Relaxed structures from a DFT study of interstitial C inside the layer in free-standing monolayer 2H-MoS2

They can include metastable forms and reference structures, such as a clean host or a free molecule. Learned potentials proposed many of the starting structures, and made any amorphous part.

A slab (CMo36S72), relaxed in HSE06:
109
Lattice="18.902 0 0 -9.451 16.3696 0 0 0 19" pbc="T T F"
S 7.876 14.831 7.422
S 6.297 1.822 8.44
S 9.455 1.822 8.44
S 4.721 4.543 8.444
S 7.876 4.544 8.439
S 11.032 4.543 8.443
S -3.147 7.271 8.444
S -0.002 7.271 8.444
S 3.145 7.266 8.438
S 6.299 7.265 8.432
S 9.454 7.265 8.432
S 12.608 7.266 8.438
S -4.717 9.999 8.428
S -1.575 10.001 8.434
S 1.568 9.999 8.429
S 4.709 9.984 8.415
S 7.876 9.985 8.406
S 11.044 9.984 8.415
S -6.278 12.733 8.412
S -3.145 12.734 8.428
S -0.004 12.734 8.428
S 3.129 12.733 8.412
S 6.224 12.681 8.386
S 9.529 12.681 8.386
S -7.914 15.489 8.439
S -4.733 15.47 8.433
S -1.575 15.465 8.433
S 1.584 15.47 8.433
S 4.765 15.489 8.439
S -0.014 1.812 8.47
S 3.139 1.824 8.45
S 12.614 1.824 8.45
S 15.767 1.812 8.47
S -1.575 4.543 8.461
S 1.568 4.541 8.453
S 14.184 4.541 8.453
C 7.877 15.671 8.837
Mo 7.876 13.688 9.826
Mo -7.862 13.644 9.948
Mo 4.713 13.644 9.948
Mo 3.142 0 9.988
Mo 6.299 0.001 9.982
Mo 9.454 0.001 9.982
Mo 12.611 0 9.988
Mo 15.766 0.013 10.039
Mo 18.889 0.013 10.039
Mo -1.575 2.738 10.022
Mo 1.571 2.73 10.009
Mo 4.724 2.727 9.993
Mo 7.876 2.727 9.987
Mo 11.029 2.727 9.992
Mo 14.182 2.73 10.009
Mo -3.149 5.461 10.001
Mo 0 5.461 10.002
Mo 3.149 5.455 9.993
Mo 6.301 5.454 9.987
Mo 9.452 5.454 9.987
Mo 12.604 5.455 9.993
Mo -4.724 8.186 9.985
Mo -1.575 8.188 9.989
Mo 1.575 8.186 9.985
Mo 4.724 8.181 9.978
Mo 7.876 8.182 9.973
Mo 11.029 8.181 9.978
Mo -6.296 10.913 9.967
Mo -3.149 10.916 9.978
Mo -0.001 10.916 9.978
Mo 3.147 10.913 9.967
Mo 6.291 10.902 9.95
Mo 9.462 10.902 9.95
Mo -4.722 13.644 9.973
Mo -1.575 13.644 9.978
Mo 1.573 13.644 9.973
S 6.334 12.756 11.438
S 9.419 12.756 11.438
S 3.153 1.812 11.543
S 6.302 1.815 11.535
S 9.451 1.815 11.535
S 12.6 1.812 11.543
S 4.727 4.547 11.539
S 7.876 4.546 11.535
S 11.025 4.547 11.539
S 1.578 4.554 11.549
S 14.175 4.554 11.549
S -3.151 7.286 11.54
S 0.002 7.286 11.54
S 3.153 7.28 11.533
S 6.303 7.279 11.527
S 9.45 7.279 11.527
S 12.6 7.28 11.533
S -4.728 10.011 11.524
S -1.575 10.012 11.53
S 1.578 10.011 11.524
S 4.728 10.01 11.513
S 7.876 10.017 11.506
S 11.024 10.01 11.513
S -6.304 12.733 11.512
S -3.15 12.735 11.525
S 0.001 12.735 11.525
S 3.154 12.733 11.512
S -7.866 15.434 11.539
S 4.717 15.434 11.539
S -4.726 15.457 11.527
S -1.575 15.46 11.528
S 1.577 15.457 11.527
S 0 1.838 11.578
S 15.753 1.838 11.578
S -1.575 4.564 11.557
S 7.876 15.406 11.552

A slab (CMo36S72, charge +2, net moment 2 μB), relaxed in HSE06:
109
Lattice="18.902 0 0 -9.451 16.3696 0 0 0 19" pbc="T T F"
S 7.639 15.323 7.68
S 0.027 1.979 7.834
S -7.724 15.403 7.835
S 12.588 1.839 7.934
S 15.752 1.883 7.908
S 4.701 9.97 7.937
S 7.887 9.981 7.934
S 3.098 12.701 7.916
S 6.236 12.65 7.863
S 9.507 12.7 7.908
S 4.623 15.445 7.863
S 1.534 15.456 7.936
S 3.181 1.836 8.008
S 6.324 1.83 7.972
S 9.457 1.827 7.96
S 1.597 4.545 8.006
S -1.571 4.556 7.998
S 4.748 4.562 7.972
S 7.897 4.559 7.967
S 11.042 4.565 7.97
S 14.187 4.573 7.979
S -3.15 7.272 8.01
S -0.007 7.262 8
S 3.144 7.265 7.977
S 6.311 7.276 7.96
S 9.475 7.28 7.971
S 12.616 7.284 7.994
S -4.728 10.005 8.01
S -1.595 9.992 8
S 1.548 9.983 7.969
S 11.054 9.999 7.979
S -6.29 12.73 7.998
S -3.165 12.732 8
S -0.031 12.718 7.969
S -4.716 15.48 8.006
S -1.587 15.459 7.976
Mo 9.379 16.328 8.936
Mo 4.694 13.623 9.426
Mo 7.838 13.598 9.352
Mo 6.244 16.358 9.351
Mo 6.313 0.016 9.536
Mo 9.447 0.004 9.509
Mo 12.575 0 9.462
Mo -1.551 2.709 9.506
Mo 7.899 2.74 9.517
Mo 11.035 2.736 9.506
Mo 14.178 2.725 9.488
Mo 4.772 2.755 9.531
Mo 0.015 5.443 9.55
Mo 3.171 5.459 9.536
Mo 6.323 5.47 9.517
Mo 9.466 5.465 9.521
Mo 12.61 5.46 9.535
Mo 1.575 8.178 9.533
Mo 4.728 8.179 9.51
Mo 7.887 8.188 9.506
Mo 11.034 8.19 9.535
Mo -0.01 10.907 9.53
Mo 3.139 10.903 9.491
Mo 6.288 10.89 9.462
Mo 9.449 10.916 9.489
Mo -1.581 13.644 9.533
Mo 1.561 13.636 9.491
Mo -7.88 13.672 9.507
Mo -4.73 13.661 9.55
Mo 3.17 0.024 9.563
Mo 1.606 2.733 9.563
Mo -3.143 5.447 9.553
Mo -4.725 8.185 9.558
Mo -1.576 8.176 9.555
Mo -6.305 10.924 9.553
Mo -3.158 10.916 9.555
C 0.774 0.446 10.656
S 7.897 15.473 10.743
S 12.608 1.802 11.036
S 15.753 1.756 10.988
S 4.727 10.01 11.039
S 7.865 10.018 11.036
S 3.156 12.735 11.021
S 6.296 12.742 10.962
S 9.397 12.764 10.988
S 1.582 15.458 11.039
S 4.732 15.45 10.962
S 6.343 1.841 11.081
S 9.471 1.823 11.062
S 3.246 1.874 11.1
S -1.561 4.506 11.089
S 11.033 4.544 11.072
S 14.175 4.518 11.077
S 1.611 4.566 11.095
S 4.766 4.572 11.081
S 7.896 4.559 11.069
S -3.149 7.266 11.106
S 0.01 7.268 11.096
S 3.165 7.284 11.077
S 6.315 7.29 11.062
S 9.451 7.282 11.072
S 12.596 7.272 11.096
S -4.732 10.009 11.106
S -1.573 10.005 11.097
S 1.582 10.008 11.068
S 11 10.017 11.077
S -3.151 12.744 11.096
S 0.008 12.735 11.068
S -6.329 12.764 11.089
S -4.691 15.481 11.095
S -1.56 15.468 11.077
S 0.098 1.893 11.32
S -7.763 15.507 11.32

A slab (CMo36S72, charge +1, net moment 1 μB), relaxed in HSE06:
109
Lattice="18.902 0 0 -9.451 16.3696 0 0 0 19" pbc="T T F"
S 6.306 1.819 7.95
S 9.448 1.819 7.95
S -1.574 4.643 7.894
S 3.155 7.277 7.95
S -4.717 10.007 7.948
S -1.573 10.009 7.947
S 1.57 10.007 7.948
S 4.726 10 7.95
S 11.029 9.999 7.95
S -3.143 12.728 7.947
S -0.004 12.728 7.947
S -7.789 15.41 7.894
S 4.643 15.412 7.895
S -1.573 15.452 7.948
S 0.042 1.84 7.964
S 3.168 1.81 7.955
S 12.586 1.81 7.955
S 15.713 1.841 7.964
S 4.732 4.549 7.953
S 7.877 4.545 7.951
S 11.022 4.55 7.953
S 1.577 4.563 7.955
S 14.176 4.564 7.955
S -3.157 7.304 7.95
S 0.009 7.304 7.95
S 6.301 7.276 7.951
S 9.453 7.276 7.951
S 12.6 7.278 7.95
S 7.877 9.998 7.953
S -6.277 12.709 7.95
S 3.131 12.71 7.951
S 6.288 12.722 7.955
S 9.468 12.722 7.955
S 7.879 15.414 7.964
S -4.694 15.451 7.95
S 1.547 15.452 7.951
Mo 6.318 -0.001 9.5
Mo 9.437 -0.001 9.501
C 17.332 0.908 9.499
Mo 1.611 2.746 9.5
Mo 4.736 2.726 9.5
Mo 7.877 2.726 9.5
Mo 11.018 2.727 9.5
Mo 14.144 2.747 9.5
Mo -1.573 2.92 9.5
Mo -3.14 5.493 9.5
Mo -0.008 5.492 9.5
Mo 3.155 5.463 9.5
Mo 6.306 5.459 9.5
Mo 9.447 5.459 9.501
Mo 12.598 5.464 9.5
Mo -4.732 8.198 9.5
Mo -1.574 8.201 9.5
Mo 1.584 8.197 9.5
Mo 4.726 8.185 9.501
Mo 7.877 8.179 9.501
Mo 11.028 8.185 9.501
Mo -6.291 10.899 9.5
Mo -3.143 10.915 9.501
Mo -0.003 10.915 9.501
Mo 3.144 10.899 9.501
Mo 6.297 10.906 9.5
Mo 9.458 10.905 9.5
Mo -7.837 13.63 9.5
Mo -4.709 13.632 9.5
Mo -1.574 13.634 9.501
Mo 1.562 13.632 9.501
Mo 4.691 13.631 9.5
Mo 7.878 13.602 9.5
Mo -9.28 16.272 9.5
Mo -6.272 16.342 9.5
Mo 3.125 16.343 9.5
Mo 6.137 16.273 9.5
S 0.042 1.84 11.036
S 3.168 1.81 11.045
S 12.587 1.81 11.045
S 15.713 1.841 11.035
S 4.732 4.549 11.047
S 11.022 4.55 11.048
S 1.577 4.563 11.045
S 14.177 4.564 11.045
S 7.877 9.998 11.048
S 6.288 12.723 11.046
S 9.468 12.722 11.045
S 7.879 15.414 11.035
S 6.305 1.819 11.051
S 9.448 1.819 11.051
S 7.877 4.545 11.05
S -1.574 4.643 11.105
S -3.157 7.304 11.05
S 0.009 7.303 11.05
S 3.155 7.277 11.051
S 6.301 7.275 11.05
S 9.453 7.276 11.05
S 12.6 7.278 11.051
S -4.717 10.007 11.053
S -1.574 10.009 11.054
S 1.57 10.006 11.053
S 4.726 10 11.051
S 11.028 9.999 11.051
S -6.277 12.709 11.05
S -3.143 12.728 11.054
S -0.004 12.728 11.054
S 3.131 12.71 11.051
S -7.789 15.41 11.106
S 4.644 15.412 11.105
S -4.694 15.451 11.05
S -1.574 15.452 11.053
S 1.547 15.452 11.051

A slab (CMo36S72, charge +1, net moment 1 μB), relaxed in HSE06:
109
Lattice="18.902 0 0 -9.451 16.3696 0 0 0 19" pbc="T T F"
S 9.446 12.724 7.446
S 7.867 15.46 7.447
S 0.007 1.822 7.488
S 6.288 1.811 7.508
S 9.442 1.818 7.483
S 12.596 1.819 7.47
S 15.75 1.821 7.471
S -1.58 4.541 7.481
S 1.569 4.537 7.496
S 4.72 4.532 7.5
S 7.871 4.539 7.483
S 11.022 4.544 7.472
S 14.173 4.545 7.472
S -3.157 7.271 7.476
S -0.008 7.268 7.478
S 3.143 7.264 7.479
S 6.296 7.267 7.473
S 9.448 7.27 7.469
S 12.598 7.272 7.472
S -4.733 10.002 7.481
S -1.585 10 7.478
S 1.565 9.998 7.471
S 4.717 9.995 7.464
S 7.873 9.996 7.462
S 11.028 10.001 7.47
S -6.294 12.736 7.488
S -3.162 12.732 7.496
S -0.014 12.731 7.48
S 3.139 12.729 7.465
S 6.291 12.727 7.455
S -7.84 15.481 7.488
S -1.591 15.462 7.501
S 1.566 15.46 7.474
S 4.718 15.461 7.463
S 3.142 1.777 7.581
S -4.766 15.474 7.582
Mo 9.453 0 9.033
Mo 7.875 2.728 9.043
Mo 11.024 2.727 9.023
Mo 14.172 2.725 9.019
Mo 17.32 2.72 9.03
Mo -0.011 5.455 9.033
Mo 3.142 5.456 9.041
Mo 6.301 5.458 9.032
Mo 9.45 5.455 9.023
Mo 12.597 5.454 9.02
Mo 15.745 5.452 9.025
Mo -1.583 8.18 9.025
Mo 1.568 8.182 9.023
Mo 4.721 8.182 9.02
Mo 7.873 8.183 9.016
Mo 11.021 8.182 9.018
Mo 14.169 8.181 9.025
Mo -3.157 10.905 9.033
Mo -0.006 10.908 9.023
Mo 3.145 10.91 9.014
Mo 6.296 10.909 9.007
Mo 9.447 10.911 9.01
Mo 12.591 10.911 9.029
Mo -1.58 13.635 9.041
Mo 1.57 13.639 9.02
Mo 4.72 13.639 9.007
Mo 7.874 13.64 8.997
Mo 10.997 13.64 9.003
Mo 9.436 16.345 9.004
Mo 3.148 16.368 9.017
Mo 6.297 16.366 9.011
Mo 6.31 0.005 9.07
Mo 1.557 2.738 9.07
Mo 4.735 2.734 9.07
Mo -4.727 13.62 9.069
Mo -6.337 16.349 9.193
C -8.029 15.37 10.217
S -0.02 1.789 10.587
S 6.321 1.831 10.618
S 9.461 1.82 10.581
S 12.601 1.815 10.568
S 15.74 1.809 10.568
S 3.143 1.931 10.637
S -1.589 4.541 10.578
S 11.026 4.547 10.571
S 14.169 4.542 10.57
S 1.555 4.572 10.598
S 4.732 4.574 10.594
S 7.882 4.555 10.58
S -3.159 7.271 10.573
S -0.009 7.278 10.575
S 3.146 7.284 10.576
S 6.301 7.284 10.571
S 9.447 7.277 10.567
S 12.593 7.271 10.569
S -4.738 9.995 10.577
S -1.577 9.994 10.575
S 1.574 10.003 10.568
S 4.723 10.006 10.561
S 7.87 10.005 10.558
S 11.012 9.998 10.567
S -6.337 12.728 10.586
S -3.139 12.702 10.598
S 0.005 12.724 10.576
S 3.151 12.729 10.561
S 6.3 12.731 10.55
S 9.437 12.735 10.558
S -4.633 15.397 10.637
S 7.873 15.446 10.558
S -1.549 15.452 10.595
S 1.583 15.456 10.571
S 4.725 15.454 10.56
S -7.254 15.82 11.554

A slab (CMo36S72), relaxed in HSE06:
109
Lattice="18.902 0 0 -9.451 16.3696 0 0 0 19" pbc="T T F"
S 8.319 15.247 7.727
S -0.275 1.628 7.906
S 6.301 12.732 8.024
S -7.575 15.307 8.002
S 3.137 1.764 8.077
S 6.305 1.796 8.12
S 15.519 2.015 8.087
S 1.514 4.487 8.052
S 4.711 4.521 8.074
S 7.861 4.541 8.124
S -1.657 4.583 8.089
S -3.174 7.294 8.131
S -0.022 7.265 8.089
S 3.129 7.252 8.064
S 6.292 7.261 8.083
S 9.444 7.272 8.127
S -4.694 9.983 8.141
S -1.563 9.998 8.121
S 1.576 10.003 8.082
S 4.719 9.994 8.059
S 7.889 9.987 8.074
S 11.059 9.981 8.12
S -6.195 12.654 8.116
S -3.097 12.708 8.137
S 0.023 12.736 8.119
S 9.544 12.672 8.059
S 3.165 12.764 8.081
S -4.623 15.417 8.127
S -1.537 15.451 8.141
S 1.584 15.487 8.131
S 4.758 15.576 8.122
S 9.429 1.828 8.153
S 12.521 1.859 8.171
S 10.99 4.566 8.164
S 14.092 4.629 8.159
S 12.582 7.296 8.153
C 17.476 0.368 8.583
Mo 7.912 13.614 9.535
Mo -9.157 16.134 9.485
Mo 1.5 2.646 9.574
Mo 4.694 2.707 9.628
Mo 17.152 2.784 9.643
Mo -0.03 5.425 9.618
Mo 3.11 5.414 9.597
Mo 6.265 5.45 9.64
Mo 1.573 8.17 9.621
Mo 4.709 8.171 9.612
Mo 7.853 8.187 9.642
Mo 3.166 10.918 9.614
Mo 6.303 10.919 9.593
Mo 9.467 10.9 9.63
Mo -7.765 13.581 9.633
Mo 4.776 13.678 9.595
Mo -6.222 16.317 9.648
Mo 9.459 0.002 9.696
Mo 12.587 0.02 9.696
Mo 15.685 0.276 9.687
Mo 7.841 2.73 9.684
Mo 10.968 2.753 9.719
Mo 14.063 2.829 9.72
Mo 9.409 5.47 9.691
Mo 12.546 5.507 9.719
Mo 15.717 5.496 9.684
Mo -4.727 8.191 9.7
Mo -1.573 8.178 9.664
Mo 11.006 8.197 9.688
Mo -6.266 10.88 9.686
Mo -3.117 10.898 9.689
Mo 0.026 10.906 9.655
Mo -4.662 13.604 9.687
Mo -1.537 13.629 9.687
Mo 1.601 13.654 9.657
Mo -3.111 16.356 9.686
S -0.084 1.667 11.026
S 7.926 15.477 11.016
S 3.081 1.814 11.149
S 1.535 4.451 11.129
S 9.448 12.742 11.137
S 6.345 12.758 11.118
S 6.256 1.823 11.215
S 4.671 4.531 11.166
S -1.595 4.552 11.2
S 7.816 4.559 11.221
S 0.016 7.242 11.177
S 3.135 7.236 11.153
S -3.139 7.294 11.239
S 6.263 7.277 11.179
S 9.403 7.299 11.223
S -4.697 9.997 11.247
S -1.532 9.988 11.22
S 1.613 9.989 11.175
S 4.734 10.005 11.151
S 7.856 10.023 11.167
S 11.01 10.018 11.222
S -6.246 12.688 11.23
S -3.098 12.71 11.243
S 0.052 12.717 11.215
S 3.216 12.746 11.156
S -7.771 15.37 11.229
S -4.671 15.437 11.23
S -1.547 15.447 11.243
S 1.587 15.449 11.234
S 4.757 15.48 11.21
S 9.401 1.823 11.251
S 12.532 1.833 11.264
S 15.649 1.961 11.273
S 10.966 4.579 11.262
S 14.125 4.635 11.269
S 12.572 7.32 11.258

A slab (CMo36S72), relaxed in HSE06:
109
Lattice="18.902 0 0 -9.451 16.3696 0 0 0 19" pbc="T T F"
S 7.625 15.315 7.662
S 0.031 1.976 7.823
S 6.228 12.649 7.844
S -7.725 15.409 7.824
S 4.618 15.438 7.844
S 12.601 1.839 7.934
S 15.767 1.875 7.905
S 4.697 9.97 7.928
S 7.893 9.993 7.934
S 3.091 12.697 7.907
S 9.508 12.717 7.905
S 1.531 15.452 7.928
S 3.174 1.832 7.997
S 6.319 1.828 7.966
S 9.46 1.827 7.955
S -1.563 4.546 8
S 1.591 4.548 7.995
S 4.743 4.558 7.966
S 7.899 4.56 7.964
S 11.049 4.566 7.97
S 14.197 4.572 7.979
S -3.147 7.27 8.013
S -0.011 7.264 7.995
S 3.141 7.267 7.969
S 6.312 7.278 7.955
S 9.479 7.285 7.97
S 12.621 7.287 7.998
S -4.729 10.009 8.013
S -1.596 9.991 7.999
S 1.543 9.981 7.963
S 11.058 10.009 7.979
S -6.296 12.743 8
S -3.165 12.728 7.996
S -0.035 12.715 7.963
S -4.716 15.473 7.995
S -1.586 15.456 7.969
Mo 9.358 16.317 8.914
Mo 7.823 13.59 9.33
Mo 6.23 16.349 9.33
Mo 4.689 13.62 9.409
Mo 3.163 0.009 9.54
Mo 6.314 0.013 9.525
Mo 9.448 0.002 9.501
Mo -1.514 2.695 9.506
Mo 1.59 2.734 9.539
Mo 7.897 2.739 9.509
Mo 11.039 2.733 9.5
Mo 14.192 2.727 9.485
Mo 4.764 2.75 9.522
Mo 0.015 5.449 9.545
Mo 3.168 5.462 9.525
Mo 6.321 5.469 9.509
Mo 9.469 5.467 9.516
Mo 12.617 5.46 9.534
Mo 1.572 8.178 9.527
Mo 4.726 8.181 9.501
Mo 7.887 8.193 9.5
Mo 11.037 8.196 9.534
Mo -0.011 10.906 9.525
Mo 3.133 10.899 9.482
Mo 6.279 10.895 9.452
Mo 9.458 10.927 9.485
Mo -1.583 13.642 9.527
Mo 1.555 13.633 9.482
Mo -7.874 13.71 9.507
Mo -4.724 13.657 9.545
Mo 3.124 16.36 9.452
Mo -3.135 5.444 9.554
Mo -4.72 8.188 9.56
Mo -1.574 8.178 9.554
Mo -6.304 10.932 9.554
Mo -3.155 10.917 9.554
C 0.737 0.424 10.654
S 7.906 15.477 10.71
S 6.29 12.746 10.946
S 4.733 15.444 10.946
S 15.767 1.733 10.974
S 12.619 1.796 11.023
S 4.724 10.012 11.029
S 7.865 10.03 11.023
S 3.155 12.735 11.006
S 9.385 12.788 10.974
S 1.582 15.454 11.029
S 6.336 1.837 11.069
S 9.472 1.821 11.051
S 3.229 1.864 11.085
S -1.548 4.497 11.087
S 11.036 4.541 11.065
S 14.186 4.513 11.076
S 1.611 4.558 11.077
S 4.759 4.568 11.068
S 7.895 4.558 11.059
S -3.144 7.264 11.105
S 0.012 7.27 11.093
S 3.164 7.284 11.067
S 6.313 7.292 11.051
S 9.451 7.287 11.065
S 12.6 7.274 11.093
S -4.732 10.015 11.105
S -1.571 10.006 11.093
S 1.581 10.007 11.06
S 11.001 10.028 11.075
S -3.149 12.745 11.093
S 0.006 12.735 11.06
S -6.33 12.779 11.087
S -4.697 15.485 11.077
S -1.561 15.468 11.067
S 0.121 1.895 11.337
S -7.748 15.526 11.338

A slab (CMo36S72, charge -1, net moment 1 μB), relaxed in HSE06:
109
Lattice="18.902 0 0 -9.451 16.3696 0 0 0 19" pbc="T T F"
S 7.971 14.924 7.488
S -0.44 1.446 8.152
S -0.009 7.267 8.344
S 3.139 7.253 8.335
S 6.296 7.252 8.343
S -1.579 10.003 8.335
S 1.568 9.997 8.314
S 4.716 9.977 8.303
S 7.887 9.97 8.318
S 11.044 9.979 8.345
S -6.279 12.724 8.347
S -3.149 12.735 8.348
S -0.005 12.738 8.324
S 3.142 12.737 8.286
S 6.274 12.673 8.257
S 9.519 12.66 8.299
S 1.583 15.479 8.329
S 4.784 15.523 8.32
S 3.101 1.807 8.41
S 6.283 1.814 8.373
S 9.443 1.827 8.364
S 12.586 1.844 8.369
S 15.659 1.924 8.353
S -1.587 4.55 8.363
S 1.548 4.494 8.377
S 4.708 4.524 8.372
S 7.867 4.538 8.368
S 11.019 4.55 8.378
S 14.153 4.573 8.379
S -3.159 7.278 8.357
S 9.452 7.259 8.36
S 12.596 7.273 8.368
S -4.721 9.998 8.351
S -7.884 15.475 8.41
S -4.733 15.464 8.376
S -1.578 15.467 8.352
C 8.035 16.288 8.516
Mo 7.887 13.61 9.729
Mo 3.152 10.916 9.845
Mo 6.295 10.896 9.84
Mo 4.746 13.647 9.802
Mo 12.613 0.004 9.882
Mo 15.787 0.131 9.879
Mo 4.715 2.715 9.932
Mo 7.866 2.722 9.916
Mo 11.012 2.73 9.922
Mo 17.275 2.74 9.905
Mo 14.139 2.767 9.939
Mo 6.288 5.449 9.907
Mo -3.159 5.472 9.915
Mo -0.01 5.457 9.903
Mo 3.134 5.456 9.907
Mo 9.44 5.453 9.918
Mo 12.588 5.471 9.929
Mo -4.727 8.19 9.908
Mo -1.576 8.193 9.891
Mo 1.574 8.188 9.876
Mo 4.717 8.178 9.874
Mo 7.867 8.175 9.89
Mo 11.022 8.181 9.909
Mo -6.294 10.904 9.897
Mo -3.144 10.914 9.892
Mo 0.006 10.917 9.87
Mo 9.458 10.887 9.876
Mo -4.716 13.634 9.908
Mo -1.567 13.64 9.888
Mo 1.585 13.646 9.857
Mo 11.032 13.616 9.882
Mo -6.296 16.354 9.947
Mo -3.147 16.363 9.915
Mo 0.006 16.367 9.895
Mo 0.039 0.046 9.995
Mo 1.588 2.751 10.007
S 6.327 12.752 11.33
S 0.003 7.29 11.434
S 3.145 7.29 11.433
S 6.284 7.281 11.437
S -4.717 10.01 11.448
S -1.559 10.013 11.432
S 1.589 10.018 11.41
S 4.722 10.016 11.399
S 7.858 10.01 11.418
S 11.021 10.008 11.444
S -6.301 12.717 11.444
S -3.133 12.726 11.444
S 0.025 12.733 11.418
S 3.186 12.745 11.377
S 9.407 12.737 11.373
S -1.559 15.449 11.447
S 1.595 15.446 11.423
S 4.761 15.447 11.388
S 7.868 15.408 11.356
S 3.164 1.805 11.512
S 6.301 1.809 11.469
S 9.442 1.804 11.459
S 12.583 1.798 11.464
S -0.017 1.867 11.487
S 15.73 1.858 11.482
S 7.86 4.544 11.461
S 11.011 4.548 11.472
S -1.582 4.564 11.457
S 1.569 4.59 11.491
S 4.711 4.551 11.458
S 14.166 4.582 11.482
S -3.144 7.294 11.454
S 9.435 7.28 11.454
S 12.596 7.293 11.466
S -7.846 15.396 11.501
S -4.706 15.439 11.472

A slab (CMo36S72, charge -1, net moment 1 μB), relaxed in HSE06:
109
Lattice="18.902 0 0 -9.451 16.3696 0 0 0 19" pbc="T T F"
S -1.574 4.641 7.898
S -7.788 15.41 7.893
S 4.645 15.413 7.898
S 0.043 1.838 7.963
S 3.165 1.812 7.959
S 6.308 1.818 7.952
S 9.446 1.819 7.954
S 12.585 1.813 7.958
S 15.716 1.84 7.969
S 4.728 4.549 7.956
S 7.875 4.548 7.955
S 11.025 4.548 7.957
S 1.58 4.562 7.958
S 14.174 4.564 7.958
S -3.153 7.3 7.954
S 0.007 7.302 7.953
S 3.154 7.28 7.953
S 6.304 7.274 7.955
S 9.451 7.276 7.955
S 12.598 7.28 7.954
S -4.721 10.006 7.952
S -1.574 10.01 7.951
S 1.574 10.004 7.952
S 4.724 9.999 7.953
S 7.876 10.001 7.957
S 11.031 9.998 7.953
S -6.28 12.713 7.954
S -3.14 12.726 7.951
S -0.005 12.728 7.951
S 3.131 12.713 7.953
S 6.29 12.721 7.958
S 9.465 12.723 7.96
S 7.881 15.415 7.963
S -4.698 15.451 7.953
S -1.575 15.455 7.952
S 1.553 15.451 7.954
Mo 6.313 0 9.5
C 17.335 0.906 9.5
Mo 1.606 2.747 9.5
Mo 4.739 2.726 9.5
Mo 7.875 2.728 9.5
Mo 11.017 2.726 9.5
Mo 14.141 2.748 9.5
Mo -1.564 2.916 9.5
Mo -3.142 5.489 9.501
Mo -0.005 5.488 9.5
Mo 3.154 5.467 9.5
Mo 6.302 5.456 9.5
Mo 9.45 5.458 9.5
Mo 12.599 5.465 9.5
Mo -4.728 8.195 9.5
Mo -1.574 8.202 9.5
Mo 1.583 8.195 9.5
Mo 4.727 8.184 9.5
Mo 7.877 8.184 9.5
Mo 11.026 8.185 9.5
Mo -6.294 10.903 9.5
Mo -3.146 10.912 9.5
Mo -0.002 10.914 9.5
Mo 3.145 10.902 9.5
Mo 6.294 10.906 9.5
Mo 9.459 10.902 9.5
Mo -7.839 13.635 9.5
Mo -4.708 13.631 9.5
Mo -1.572 13.638 9.5
Mo 1.561 13.632 9.5
Mo 4.696 13.63 9.5
Mo 7.875 13.606 9.5
Mo -9.279 16.272 9.5
Mo -6.276 16.341 9.5
Mo 3.126 16.347 9.5
Mo 6.143 16.268 9.5
Mo -0.01 16.366 9.5
S 0.043 1.838 11.038
S 3.165 1.812 11.041
S 6.308 1.818 11.048
S 9.446 1.819 11.047
S 12.585 1.813 11.042
S 15.716 1.84 11.031
S 4.728 4.549 11.044
S 7.875 4.547 11.045
S 11.025 4.548 11.044
S 1.58 4.562 11.043
S 14.174 4.564 11.042
S -3.153 7.3 11.047
S 0.007 7.302 11.047
S 3.154 7.279 11.047
S 6.304 7.274 11.046
S 9.451 7.276 11.046
S 12.598 7.28 11.047
S -4.721 10.006 11.048
S -1.574 10.01 11.049
S 1.574 10.004 11.048
S 4.724 9.999 11.047
S 7.876 10.001 11.044
S 11.031 9.998 11.048
S -6.28 12.713 11.046
S -3.14 12.726 11.049
S -0.005 12.728 11.049
S 3.131 12.713 11.047
S 6.29 12.721 11.043
S 9.465 12.723 11.041
S 7.882 15.415 11.037
S -4.698 15.452 11.046
S -1.575 15.455 11.048
S 1.553 15.451 11.046
S -1.574 4.641 11.103
S -7.788 15.41 11.107
S 4.645 15.413 11.102
